Relaxed structures from a DFT study of the reaction Ge2H6(g) → GeH3* + GeH3* (dissociative adsorption; the two halves go to facing atoms of two dimer rows) at whichever two nearby dimer atoms give the lowest path (bare Si and bare Si) on clean Si(001)-2×1, strained by +3.0% in its plane

They can include metastable forms and reference structures, such as a clean host or a free molecule. Learned potentials proposed many of the starting structures, and made any amorphous part.

A slab (Ge2H38Si112), relaxed in r2SCAN+rVV10 with the first 64 atoms held:
152
Lattice="15.836 0 0 0 15.836 0 0 0 27.5" pbc="T T F"
H 1.98 0.826 6
H 5.939 0.826 6
H 9.898 0.826 6
H 13.857 0.826 6
H 1.98 3.134 6
H 5.939 3.134 6
H 9.898 3.134 6
H 13.857 3.134 6
H 1.98 4.785 6
H 5.939 4.785 6
H 9.898 4.785 6
H 13.857 4.785 6
H 1.98 7.093 6
H 5.939 7.093 6
H 9.898 7.093 6
H 13.857 7.093 6
H 1.98 8.743 6
H 5.939 8.743 6
H 9.898 8.743 6
H 13.857 8.743 6
H 1.98 11.052 6
H 5.939 11.052 6
H 9.898 11.052 6
H 13.857 11.052 6
H 1.98 12.703 6
H 5.939 12.703 6
H 9.898 12.703 6
H 13.857 12.703 6
H 1.98 15.011 6
H 5.939 15.011 6
H 9.898 15.011 6
H 13.857 15.011 6
Si 1.98 1.98 6.942
Si 5.939 1.98 6.942
Si 9.898 1.98 6.942
Si 13.857 1.98 6.942
Si 1.98 5.939 6.942
Si 5.939 5.939 6.942
Si 9.898 5.939 6.942
Si 13.857 5.939 6.942
Si 1.98 9.898 6.942
Si 5.939 9.898 6.942
Si 9.898 9.898 6.942
Si 13.857 9.898 6.942
Si 1.98 13.857 6.942
Si 5.939 13.857 6.942
Si 9.898 13.857 6.942
Si 13.857 13.857 6.942
Si 0 1.98 8.273
Si 3.959 1.98 8.273
Si 7.918 1.98 8.273
Si 11.877 1.98 8.273
Si 0 5.939 8.273
Si 3.959 5.939 8.273
Si 7.918 5.939 8.273
Si 11.877 5.939 8.273
Si 0 9.898 8.273
Si 3.959 9.898 8.273
Si 7.918 9.898 8.273
Si 11.877 9.898 8.273
Si 0 13.857 8.273
Si 3.959 13.857 8.273
Si 7.918 13.857 8.273
Si 11.877 13.857 8.273
Si 15.805 0 9.596
Si 3.979 3.958 9.594
Si 7.893 3.961 9.602
Si 11.9 3.961 9.615
Si 15.802 3.957 9.602
Si 3.983 7.92 9.598
Si 7.885 7.921 9.602
Si 11.902 7.918 9.594
Si 15.806 7.917 9.591
Si 4.001 11.878 9.582
Si 7.896 11.878 9.596
Si 11.913 11.877 9.603
Si 15.815 11.879 9.602
Si 3.986 15.834 9.601
Si 7.899 15.83 9.612
Si 11.902 15.833 9.603
Si 1.977 3.957 10.845
Si 1.97 7.94 10.84
Si 9.897 7.909 10.846
Si 2.008 11.878 10.821
Si 9.9 11.888 10.846
Si 1.973 15.813 10.841
Si 9.909 -0.001 10.873
Si 9.886 3.96 10.872
Si 13.857 0.003 11.008
Si 13.856 3.95 11.031
Si 5.928 3.953 10.997
Si 5.93 7.923 11.014
Si 13.857 7.914 10.996
Si 5.939 11.883 10.997
Si 13.866 11.887 11.019
Si 5.936 15.829 11.018
Si 1.945 1.971 12.12
Si 9.894 1.98 12.138
Si 1.943 5.945 12.113
Si 9.881 5.956 12.141
Si 1.983 9.915 12.111
Si 9.895 9.9 12.089
Si 1.985 13.839 12.115
Si 9.908 13.839 12.144
Si 5.961 1.978 12.378
Si 13.848 1.964 12.407
Si 5.945 5.932 12.368
Si 13.868 5.944 12.382
Si 5.9 9.91 12.376
Si 13.882 9.895 12.362
Si 5.912 13.848 12.39
Si 13.866 13.868 12.391
Si 8.006 9.92 13.531
Si 11.785 9.875 13.53
Si 0.105 1.918 13.618
Si 3.867 1.942 13.573
Si 11.761 1.88 13.626
Si 8.03 2.076 13.626
Si 8.005 5.823 13.625
Si 11.78 5.948 13.577
Si 0.109 5.995 13.617
Si 3.858 5.972 13.569
Si 0.116 9.826 13.606
Si 3.831 10.036 13.639
Si 3.836 13.718 13.64
Si 8.005 13.84 13.58
Si 0.116 13.933 13.607
Si 11.79 13.969 13.625
Si 8.941 0.031 14.25
Si 2.88 3.956 14.237
Si 10.842 3.922 14.252
Si 8.76 7.884 14.323
Si 2.882 7.997 14.262
Si 1.016 11.88 14.31
Si 11.03 11.91 14.323
Si 2.892 15.757 14.267
Si 0.663 3.957 14.671
Si 11.087 7.917 14.715
Si 8.703 11.874 14.719
Si 0.677 7.924 14.93
Si 0.688 15.83 14.927
Si 11.152 0.005 14.981
Si 8.628 3.951 14.991
Si 3.242 11.877 15.05
Ge 11.756 8.004 16.99
H 13.283 8.045 17.031
H 6.503 11.783 17.031
Ge 8.03 11.797 16.993
H 11.209 9.265 17.652
H 8.554 10.529 17.66
H 11.266 6.778 17.751
H 8.539 13.017 17.753

A slab (Ge2H38Si112), relaxed in r2SCAN+rVV10 with the first 64 atoms held:
152
Lattice="15.836 0 0 0 15.836 0 0 0 27.5" pbc="T T F"
H 1.98 0.826 6
H 5.939 0.826 6
H 9.898 0.826 6
H 13.857 0.826 6
H 1.98 3.134 6
H 5.939 3.134 6
H 9.898 3.134 6
H 13.857 3.134 6
H 1.98 4.785 6
H 5.939 4.785 6
H 9.898 4.785 6
H 13.857 4.785 6
H 1.98 7.093 6
H 5.939 7.093 6
H 9.898 7.093 6
H 13.857 7.093 6
H 1.98 8.743 6
H 5.939 8.743 6
H 9.898 8.743 6
H 13.857 8.743 6
H 1.98 11.052 6
H 5.939 11.052 6
H 9.898 11.052 6
H 13.857 11.052 6
H 1.98 12.703 6
H 5.939 12.703 6
H 9.898 12.703 6
H 13.857 12.703 6
H 1.98 15.011 6
H 5.939 15.011 6
H 9.898 15.011 6
H 13.857 15.011 6
Si 1.98 1.98 6.942
Si 5.939 1.98 6.942
Si 9.898 1.98 6.942
Si 13.857 1.98 6.942
Si 1.98 5.939 6.942
Si 5.939 5.939 6.942
Si 9.898 5.939 6.942
Si 13.857 5.939 6.942
Si 1.98 9.898 6.942
Si 5.939 9.898 6.942
Si 9.898 9.898 6.942
Si 13.857 9.898 6.942
Si 1.98 13.857 6.942
Si 5.939 13.857 6.942
Si 9.898 13.857 6.942
Si 13.857 13.857 6.942
Si 0 1.98 8.273
Si 3.959 1.98 8.273
Si 7.918 1.98 8.273
Si 11.877 1.98 8.273
Si 0 5.939 8.273
Si 3.959 5.939 8.273
Si 7.918 5.939 8.273
Si 11.877 5.939 8.273
Si 0 9.898 8.273
Si 3.959 9.898 8.273
Si 7.918 9.898 8.273
Si 11.877 9.898 8.273
Si 0 13.857 8.273
Si 3.959 13.857 8.273
Si 7.918 13.857 8.273
Si 11.877 13.857 8.273
Si 15.802 -0.001 9.6
Si 3.981 3.96 9.599
Si 7.887 3.962 9.596
Si 11.904 3.961 9.609
Si 15.803 3.958 9.606
Si 3.984 7.921 9.602
Si 7.883 7.921 9.6
Si 11.908 7.92 9.592
Si 15.804 7.919 9.596
Si 4.004 11.877 9.587
Si 7.891 11.876 9.594
Si 11.915 11.877 9.6
Si 15.814 11.878 9.606
Si 3.987 15.833 9.604
Si 7.896 15.83 9.608
Si 11.908 15.832 9.598
Si 1.977 3.959 10.85
Si 9.885 3.972 10.847
Si 1.971 7.942 10.843
Si 9.9 7.926 10.827
Si 2.008 11.876 10.823
Si 9.899 11.872 10.829
Si 1.972 15.812 10.844
Si 9.909 15.822 10.851
Si 5.932 3.962 11.007
Si 13.854 3.956 11.037
Si 5.932 7.929 11.022
Si 13.854 7.922 11.007
Si 5.943 11.875 11.009
Si 13.864 11.881 11.027
Si 5.939 15.825 11.025
Si 13.852 15.831 11.018
Si 1.946 1.97 12.12
Si 9.893 1.98 12.115
Si 1.945 5.949 12.119
Si 9.878 5.96 12.121
Si 1.983 9.915 12.119
Si 9.896 9.898 12.095
Si 1.984 13.838 12.118
Si 9.91 13.835 12.128
Si 5.957 1.982 12.381
Si 13.853 1.963 12.41
Si 5.958 5.942 12.385
Si 13.862 5.953 12.396
Si 5.924 9.909 12.403
Si 13.86 9.896 12.389
Si 5.92 13.84 12.404
Si 13.853 13.859 12.408
Si 0.109 1.921 13.623
Si 3.864 1.945 13.577
Si 11.754 1.894 13.611
Si 8.038 2.071 13.614
Si 8.039 5.904 13.622
Si 0.109 5.998 13.623
Si 3.862 5.976 13.576
Si 11.764 5.998 13.586
Si 0.11 9.826 13.61
Si 8.037 9.905 13.567
Si 11.754 9.892 13.567
Si 3.838 10.035 13.644
Si 3.836 13.716 13.645
Si 8.022 13.792 13.592
Si 0.113 13.928 13.611
Si 11.758 13.886 13.625
Si 2.878 3.961 14.24
Si 8.908 0.002 14.322
Si 10.86 3.956 14.311
Si 2.886 8 14.272
Si 1.013 11.877 14.319
Si 2.892 15.756 14.271
Si 0.661 3.959 14.684
Si 8.689 7.923 14.66
Si 11.1 11.871 14.663
Si 11.082 7.945 14.773
Si 8.707 11.847 14.779
Si 8.639 3.979 14.901
Si 0.681 7.926 14.931
Si 0.687 15.829 14.928
Si 11.131 15.818 14.872
Si 3.242 11.875 15.053
H 13.458 7.955 16.928
Ge 11.931 7.943 16.989
H 6.341 11.798 16.951
Ge 7.868 11.827 16.998
H 11.474 6.694 17.737
H 11.456 9.181 17.744
H 8.362 10.586 17.738
H 8.318 13.072 17.757

A slab (Ge2H38Si112), relaxed in r2SCAN+rVV10 with the first 64 atoms held:
152
Lattice="15.836 0 0 0 15.836 0 0 0 27.5" pbc="T T F"
H 1.98 0.826 6
H 5.939 0.826 6
H 9.898 0.826 6
H 13.857 0.826 6
H 1.98 3.134 6
H 5.939 3.134 6
H 9.898 3.134 6
H 13.857 3.134 6
H 1.98 4.785 6
H 5.939 4.785 6
H 9.898 4.785 6
H 13.857 4.785 6
H 1.98 7.093 6
H 5.939 7.093 6
H 9.898 7.093 6
H 13.857 7.093 6
H 1.98 8.743 6
H 5.939 8.743 6
H 9.898 8.743 6
H 13.857 8.743 6
H 1.98 11.052 6
H 5.939 11.052 6
H 9.898 11.052 6
H 13.857 11.052 6
H 1.98 12.703 6
H 5.939 12.703 6
H 9.898 12.703 6
H 13.857 12.703 6
H 1.98 15.011 6
H 5.939 15.011 6
H 9.898 15.011 6
H 13.857 15.011 6
Si 1.98 1.98 6.942
Si 5.939 1.98 6.942
Si 9.898 1.98 6.942
Si 13.857 1.98 6.942
Si 1.98 5.939 6.942
Si 5.939 5.939 6.942
Si 9.898 5.939 6.942
Si 13.857 5.939 6.942
Si 1.98 9.898 6.942
Si 5.939 9.898 6.942
Si 9.898 9.898 6.942
Si 13.857 9.898 6.942
Si 1.98 13.857 6.942
Si 5.939 13.857 6.942
Si 9.898 13.857 6.942
Si 13.857 13.857 6.942
Si 0 1.98 8.273
Si 3.959 1.98 8.273
Si 7.918 1.98 8.273
Si 11.877 1.98 8.273
Si 0 5.939 8.273
Si 3.959 5.939 8.273
Si 7.918 5.939 8.273
Si 11.877 5.939 8.273
Si 0 9.898 8.273
Si 3.959 9.898 8.273
Si 7.918 9.898 8.273
Si 11.877 9.898 8.273
Si 0 13.857 8.273
Si 3.959 13.857 8.273
Si 7.918 13.857 8.273
Si 11.877 13.857 8.273
Si 4.018 0 9.595
Si 7.904 0 9.602
Si 11.937 0 9.598
Si 15.823 0 9.604
Si 3.974 3.959 9.603
Si 7.864 3.961 9.604
Si 11.89 3.958 9.604
Si 15.779 3.958 9.595
Si 4.016 7.918 9.595
Si 7.894 7.918 9.596
Si 11.933 7.918 9.595
Si 15.825 7.918 9.601
Si 3.974 11.877 9.603
Si 7.863 11.875 9.604
Si 11.891 11.878 9.603
Si 15.779 11.879 9.595
Si 2.015 0 10.822
Si 9.93 0 10.822
Si 1.946 3.958 10.823
Si 9.871 3.964 10.837
Si 2.014 7.918 10.824
Si 9.919 7.919 10.81
Si 1.946 11.877 10.822
Si 9.871 11.873 10.836
Si 5.963 0 11.032
Si 13.883 0 11.038
Si 5.913 3.962 11.039
Si 13.833 3.954 11.029
Si 5.956 7.919 11.031
Si 13.882 7.918 11.028
Si 5.913 11.874 11.039
Si 13.834 11.883 11.028
Si 1.978 1.979 12.107
Si 9.9 1.976 12.113
Si 1.979 5.937 12.107
Si 9.873 5.95 12.099
Si 1.979 9.898 12.108
Si 9.874 9.888 12.098
Si 1.978 13.856 12.106
Si 9.9 13.86 12.112
Si 5.932 1.977 12.42
Si 13.856 1.98 12.426
Si 5.94 5.944 12.423
Si 13.867 5.935 12.408
Si 5.94 9.892 12.423
Si 13.867 9.902 12.407
Si 5.932 13.859 12.42
Si 13.857 13.856 12.426
Si 3.827 1.879 13.627
Si 11.749 1.873 13.633
Si 0.129 2.079 13.627
Si 8.038 2.067 13.621
Si 0.129 5.835 13.625
Si 8.056 5.913 13.609
Si 3.83 6.039 13.623
Si 11.75 5.987 13.583
Si 3.831 9.798 13.625
Si 8.057 9.925 13.609
Si 11.75 9.85 13.581
Si 0.13 10.002 13.626
Si 0.13 13.757 13.626
Si 8.038 13.768 13.622
Si 3.826 13.958 13.627
Si 11.749 13.962 13.633
Si 1.01 0 14.336
Si 8.931 -0.001 14.34
Si 10.847 3.941 14.323
Si 2.949 3.959 14.334
Si 1 7.918 14.334
Si 2.949 11.877 14.335
Si 10.846 11.894 14.323
Si 8.637 7.92 14.772
Si 11.052 7.919 14.795
Si 8.63 3.984 14.906
Si 8.628 11.852 14.911
Si 3.234 0 14.992
Si 11.156 0 14.995
Si 0.724 3.957 14.989
Si 3.223 7.919 14.977
Si 0.723 11.879 14.99
H 13.515 7.841 16.853
H 6.284 8.07 16.949
Ge 7.806 7.93 16.998
Ge 11.993 7.93 16.975
H 8.159 6.629 17.712
H 11.636 9.219 17.709
H 11.497 6.736 17.786
H 8.383 9.102 17.786

A slab (Ge2H38Si112), relaxed in r2SCAN+rVV10 with the first 64 atoms held:
152
Lattice="15.836 0 0 0 15.836 0 0 0 27.5" pbc="T T F"
H 1.98 0.826 6
H 5.939 0.826 6
H 9.898 0.826 6
H 13.857 0.826 6
H 1.98 3.134 6
H 5.939 3.134 6
H 9.898 3.134 6
H 13.857 3.134 6
H 1.98 4.785 6
H 5.939 4.785 6
H 9.898 4.785 6
H 13.857 4.785 6
H 1.98 7.093 6
H 5.939 7.093 6
H 9.898 7.093 6
H 13.857 7.093 6
H 1.98 8.743 6
H 5.939 8.743 6
H 9.898 8.743 6
H 13.857 8.743 6
H 1.98 11.052 6
H 5.939 11.052 6
H 9.898 11.052 6
H 13.857 11.052 6
H 1.98 12.703 6
H 5.939 12.703 6
H 9.898 12.703 6
H 13.857 12.703 6
H 1.98 15.011 6
H 5.939 15.011 6
H 9.898 15.011 6
H 13.857 15.011 6
Si 1.98 1.98 6.942
Si 5.939 1.98 6.942
Si 9.898 1.98 6.942
Si 13.857 1.98 6.942
Si 1.98 5.939 6.942
Si 5.939 5.939 6.942
Si 9.898 5.939 6.942
Si 13.857 5.939 6.942
Si 1.98 9.898 6.942
Si 5.939 9.898 6.942
Si 9.898 9.898 6.942
Si 13.857 9.898 6.942
Si 1.98 13.857 6.942
Si 5.939 13.857 6.942
Si 9.898 13.857 6.942
Si 13.857 13.857 6.942
Si 0 1.98 8.273
Si 3.959 1.98 8.273
Si 7.918 1.98 8.273
Si 11.877 1.98 8.273
Si 0 5.939 8.273
Si 3.959 5.939 8.273
Si 7.918 5.939 8.273
Si 11.877 5.939 8.273
Si 0 9.898 8.273
Si 3.959 9.898 8.273
Si 7.918 9.898 8.273
Si 11.877 9.898 8.273
Si 0 13.857 8.273
Si 3.959 13.857 8.273
Si 7.918 13.857 8.273
Si 11.877 13.857 8.273
Si 4.018 0 9.596
Si 7.905 0 9.602
Si 11.936 0 9.598
Si 15.823 0 9.604
Si 3.974 3.959 9.604
Si 7.864 3.961 9.604
Si 11.891 3.958 9.604
Si 15.779 3.958 9.595
Si 4.016 7.918 9.595
Si 7.894 7.918 9.595
Si 11.934 7.918 9.595
Si 15.825 7.918 9.601
Si 3.974 11.877 9.603
Si 7.863 11.875 9.603
Si 11.891 11.878 9.604
Si 15.778 11.878 9.595
Si 2.014 0 10.822
Si 9.93 0 10.824
Si 1.946 3.959 10.823
Si 9.871 3.963 10.835
Si 2.014 7.918 10.823
Si 9.92 7.919 10.808
Si 1.946 11.877 10.822
Si 9.871 11.873 10.835
Si 5.963 0 11.033
Si 13.883 0 11.038
Si 5.913 3.962 11.039
Si 13.834 3.955 11.03
Si 5.956 7.918 11.031
Si 13.882 7.918 11.028
Si 5.913 11.874 11.039
Si 13.833 11.882 11.029
Si 1.978 1.98 12.107
Si 9.899 1.976 12.114
Si 1.98 5.938 12.108
Si 9.874 5.949 12.095
Si 1.98 9.898 12.108
Si 9.873 9.887 12.096
Si 1.978 13.856 12.106
Si 9.899 13.859 12.113
Si 5.932 1.978 12.42
Si 13.857 1.98 12.426
Si 5.941 5.944 12.423
Si 13.867 5.936 12.408
Si 5.94 9.892 12.423
Si 13.867 9.901 12.408
Si 5.932 13.859 12.42
Si 13.857 13.856 12.426
Si 3.827 1.88 13.627
Si 11.749 1.875 13.634
Si 0.129 2.08 13.627
Si 8.037 2.069 13.624
Si 0.13 5.837 13.626
Si 8.058 5.913 13.606
Si 3.831 6.04 13.624
Si 11.748 5.989 13.581
Si 3.831 9.797 13.625
Si 11.748 9.848 13.582
Si 8.058 9.923 13.608
Si 0.131 9.999 13.627
Si 0.13 13.756 13.626
Si 8.038 13.767 13.623
Si 3.826 13.957 13.626
Si 11.749 13.961 13.633
Si 1.009 0 14.336
Si 8.929 0 14.341
Si 10.847 3.943 14.322
Si 2.95 3.961 14.335
Si 1.005 7.918 14.338
Si 2.95 11.876 14.336
Si 10.846 11.893 14.322
Si 8.628 7.918 14.777
Si 11.047 7.918 14.799
Si 8.629 3.988 14.91
Si 8.629 11.849 14.91
Si 3.233 0 14.989
Si 11.154 0 14.993
Si 0.725 3.959 14.99
Si 3.231 7.919 14.985
Si 0.724 11.878 14.99
H 13.561 7.926 16.768
Ge 7.724 7.914 16.985
Ge 12.042 7.922 16.955
H 6.833 6.688 17.167
H 6.883 9.17 17.194
H 11.653 6.677 17.745
H 11.646 9.167 17.742
H 8.818 7.88 18.049

A slab (Ge2H38Si112), relaxed in r2SCAN+rVV10 with the first 64 atoms held:
152
Lattice="15.836 0 0 0 15.836 0 0 0 27.5" pbc="T T F"
H 1.98 0.826 6
H 5.939 0.826 6
H 9.898 0.826 6
H 13.857 0.826 6
H 1.98 3.134 6
H 5.939 3.134 6
H 9.898 3.134 6
H 13.857 3.134 6
H 1.98 4.785 6
H 5.939 4.785 6
H 9.898 4.785 6
H 13.857 4.785 6
H 1.98 7.093 6
H 5.939 7.093 6
H 9.898 7.093 6
H 13.857 7.093 6
H 1.98 8.743 6
H 5.939 8.743 6
H 9.898 8.743 6
H 13.857 8.743 6
H 1.98 11.052 6
H 5.939 11.052 6
H 9.898 11.052 6
H 13.857 11.052 6
H 1.98 12.703 6
H 5.939 12.703 6
H 9.898 12.703 6
H 13.857 12.703 6
H 1.98 15.011 6
H 5.939 15.011 6
H 9.898 15.011 6
H 13.857 15.011 6
Si 1.98 1.98 6.942
Si 5.939 1.98 6.942
Si 9.898 1.98 6.942
Si 13.857 1.98 6.942
Si 1.98 5.939 6.942
Si 5.939 5.939 6.942
Si 9.898 5.939 6.942
Si 13.857 5.939 6.942
Si 1.98 9.898 6.942
Si 5.939 9.898 6.942
Si 9.898 9.898 6.942
Si 13.857 9.898 6.942
Si 1.98 13.857 6.942
Si 5.939 13.857 6.942
Si 9.898 13.857 6.942
Si 13.857 13.857 6.942
Si 0 1.98 8.273
Si 3.959 1.98 8.273
Si 7.918 1.98 8.273
Si 11.877 1.98 8.273
Si 0 5.939 8.273
Si 3.959 5.939 8.273
Si 7.918 5.939 8.273
Si 11.877 5.939 8.273
Si 0 9.898 8.273
Si 3.959 9.898 8.273
Si 7.918 9.898 8.273
Si 11.877 9.898 8.273
Si 0 13.857 8.273
Si 3.959 13.857 8.273
Si 7.918 13.857 8.273
Si 11.877 13.857 8.273
Si 4.014 0.002 9.59
Si 15.821 0.001 9.6
Si 3.974 3.958 9.6
Si 7.875 3.961 9.612
Si 11.884 3.961 9.609
Si 15.781 3.957 9.59
Si 4.01 7.915 9.588
Si 7.896 7.918 9.599
Si 11.919 7.917 9.603
Si 15.822 7.917 9.596
Si 3.973 11.878 9.596
Si 7.876 11.878 9.603
Si 11.899 11.877 9.599
Si 15.785 11.88 9.588
Si 7.911 15.834 9.609
Si 11.919 15.834 9.612
Si 2.012 0.002 10.819
Si 1.947 3.957 10.819
Si 2.009 7.916 10.819
Si 9.908 7.908 10.843
Si 1.95 11.879 10.82
Si 9.886 11.887 10.843
Si 9.921 0 10.873
Si 9.874 3.96 10.872
Si 5.958 0.009 11.016
Si 13.884 0.005 11.029
Si 13.837 3.95 11.016
Si 5.911 3.954 11.029
Si 5.95 7.907 11.014
Si 13.883 7.912 11.017
Si 5.912 11.883 11.017
Si 13.845 11.888 11.014
Si 1.98 1.979 12.106
Si 9.897 1.98 12.141
Si 1.977 5.936 12.102
Si 9.882 5.956 12.145
Si 1.979 9.898 12.099
Si 9.897 9.898 12.088
Si 9.913 13.839 12.145
Si 1.982 13.859 12.102
Si 5.936 1.975 12.414
Si 13.86 1.984 12.414
Si 5.919 5.936 12.405
Si 13.879 5.925 12.388
Si 5.904 9.889 12.373
Si 13.891 9.906 12.373
Si 5.916 13.87 12.388
Si 13.876 13.859 12.405
Si 8.008 9.914 13.532
Si 11.787 9.881 13.532
Si 3.833 1.881 13.62
Si 11.767 1.885 13.63
Si 0.127 2.078 13.62
Si 8.028 2.074 13.631
Si 0.13 5.834 13.619
Si 8.001 5.83 13.631
Si 11.786 5.946 13.581
Si 3.824 6.033 13.618
Si 3.826 9.797 13.615
Si 0.133 9.998 13.615
Si 0.135 13.762 13.618
Si 8.009 13.849 13.581
Si 3.83 13.961 13.619
Si 11.794 13.964 13.631
Si 1.01 0.004 14.33
Si 8.951 0.035 14.266
Si 10.843 3.924 14.266
Si 2.949 3.955 14.329
Si 1.003 7.915 14.323
Si 8.766 7.885 14.347
Si 2.956 11.88 14.323
Si 11.029 11.91 14.349
Si 11.1 7.92 14.718
Si 8.695 11.875 14.718
Si 3.237 0.003 14.983
Si 11.165 0.006 14.986
Si 0.723 3.956 14.982
Si 8.629 3.953 14.987
Si 3.23 7.916 14.975
Si 0.73 11.879 14.974
Ge 11.789 8.011 16.986
H 13.318 8.001 17.013
H 6.473 11.805 17.008
Ge 8.001 11.784 16.985
H 11.295 9.296 17.642
H 8.484 10.493 17.639
H 11.272 6.809 17.769
H 8.525 12.98 17.772

A slab (Ge2H38Si112), relaxed in r2SCAN+rVV10 with the first 64 atoms held:
152
Lattice="15.836 0 0 0 15.836 0 0 0 27.5" pbc="T T F"
H 1.98 0.826 6
H 5.939 0.826 6
H 9.898 0.826 6
H 13.857 0.826 6
H 1.98 3.134 6
H 5.939 3.134 6
H 9.898 3.134 6
H 13.857 3.134 6
H 1.98 4.785 6
H 5.939 4.785 6
H 9.898 4.785 6
H 13.857 4.785 6
H 1.98 7.093 6
H 5.939 7.093 6
H 9.898 7.093 6
H 13.857 7.093 6
H 1.98 8.743 6
H 5.939 8.743 6
H 9.898 8.743 6
H 13.857 8.743 6
H 1.98 11.052 6
H 5.939 11.052 6
H 9.898 11.052 6
H 13.857 11.052 6
H 1.98 12.703 6
H 5.939 12.703 6
H 9.898 12.703 6
H 13.857 12.703 6
H 1.98 15.011 6
H 5.939 15.011 6
H 9.898 15.011 6
H 13.857 15.011 6
Si 1.98 1.98 6.942
Si 5.939 1.98 6.942
Si 9.898 1.98 6.942
Si 13.857 1.98 6.942
Si 1.98 5.939 6.942
Si 5.939 5.939 6.942
Si 9.898 5.939 6.942
Si 13.857 5.939 6.942
Si 1.98 9.898 6.942
Si 5.939 9.898 6.942
Si 9.898 9.898 6.942
Si 13.857 9.898 6.942
Si 1.98 13.857 6.942
Si 5.939 13.857 6.942
Si 9.898 13.857 6.942
Si 13.857 13.857 6.942
Si 0 1.98 8.273
Si 3.959 1.98 8.273
Si 7.918 1.98 8.273
Si 11.877 1.98 8.273
Si 0 5.939 8.273
Si 3.959 5.939 8.273
Si 7.918 5.939 8.273
Si 11.877 5.939 8.273
Si 0 9.898 8.273
Si 3.959 9.898 8.273
Si 7.918 9.898 8.273
Si 11.877 9.898 8.273
Si 0 13.857 8.273
Si 3.959 13.857 8.273
Si 7.918 13.857 8.273
Si 11.877 13.857 8.273
Si 4.015 0.001 9.592
Si 15.818 0 9.604
Si 3.977 3.959 9.603
Si 7.871 3.962 9.608
Si 11.889 3.961 9.604
Si 15.78 3.958 9.592
Si 4.011 7.916 9.591
Si 7.894 7.918 9.597
Si 11.923 7.919 9.603
Si 15.82 7.918 9.6
Si 3.975 11.877 9.6
Si 7.872 11.876 9.602
Si 11.901 11.877 9.597
Si 15.784 11.879 9.591
Si 7.906 15.834 9.604
Si 11.924 15.833 9.607
Si 2.011 0.001 10.82
Si 1.948 3.958 10.82
Si 2.009 7.918 10.821
Si 9.909 7.923 10.83
Si 1.949 11.878 10.82
Si 9.886 11.871 10.83
Si 9.876 3.973 10.851
Si 9.919 15.822 10.851
Si 5.959 0.004 11.022
Si 5.917 3.961 11.038
Si 13.836 3.956 11.022
Si 5.951 7.913 11.02
Si 13.879 7.92 11.028
Si 5.916 11.876 11.028
Si 13.844 11.882 11.02
Si 13.878 15.834 11.038
Si 1.979 1.98 12.106
Si 9.898 1.979 12.118
Si 1.978 5.938 12.104
Si 9.882 5.959 12.129
Si 1.98 9.898 12.105
Si 9.898 9.898 12.096
Si 9.914 13.836 12.128
Si 1.981 13.857 12.104
Si 5.931 1.976 12.416
Si 13.864 1.983 12.416
Si 5.932 5.946 12.42
Si 13.873 5.933 12.402
Si 5.926 9.888 12.4
Si 13.87 9.907 12.4
Si 13.863 13.849 12.421
Si 5.922 13.862 12.402
Si 3.829 1.879 13.625
Si 11.759 1.898 13.615
Si 0.13 2.08 13.625
Si 8.036 2.062 13.615
Si 0.131 5.836 13.623
Si 8.035 5.91 13.626
Si 3.827 6.038 13.622
Si 11.772 5.994 13.593
Si 3.83 9.796 13.62
Si 8.037 9.898 13.567
Si 11.758 9.898 13.568
Si 0.129 9.999 13.62
Si 0.132 13.757 13.621
Si 8.024 13.801 13.592
Si 11.76 13.885 13.626
Si 3.828 13.96 13.623
Si 1.012 0.001 14.33
Si 8.925 0.002 14.329
Si 2.949 3.958 14.331
Si 10.871 3.957 14.33
Si 1.004 7.918 14.33
Si 2.958 11.877 14.331
Si 8.705 7.923 14.663
Si 11.09 11.873 14.662
Si 11.098 7.947 14.773
Si 8.697 11.848 14.773
Si 8.646 3.977 14.88
Si 11.15 15.818 14.881
Si 3.237 0.001 14.991
Si 0.724 3.958 14.988
Si 3.228 7.918 14.979
Si 0.732 11.877 14.978
H 13.488 7.974 16.911
H 6.306 11.821 16.911
Ge 11.961 7.958 16.984
Ge 7.833 11.838 16.983
H 11.521 6.713 17.747
H 11.496 9.201 17.737
H 8.299 10.597 17.738
H 8.272 13.084 17.746
